Relaxed surfaces of CuGeAsS (R3m)

Miller indices refer to the conventional cell with roughly a = 3.9 Å, c = 19.0 Å. A slab's termination, or an adsorbate's site, needn't be the most stable one. Unless it was free, the lattice is the bulk crystal's, which may come from another functional.

A (0001) slab (2 As, 2 Cu, 2 Ge and 2 S atoms), relaxed in r2SCAN with the first 4 atoms held:
8
Lattice="3.8429 0 0 -1.9214 3.328 0 0 0 24.2873" pbc="T T F"
Ge 1.921 1.109 9.872
As 0 2.219 10.947
Cu 0 2.219 13.34
S 0 0 13.92
Cu 0 0 7.49
S 1.921 1.109 7.589
Ge 0 0 16.167
As 1.921 1.109 17.245
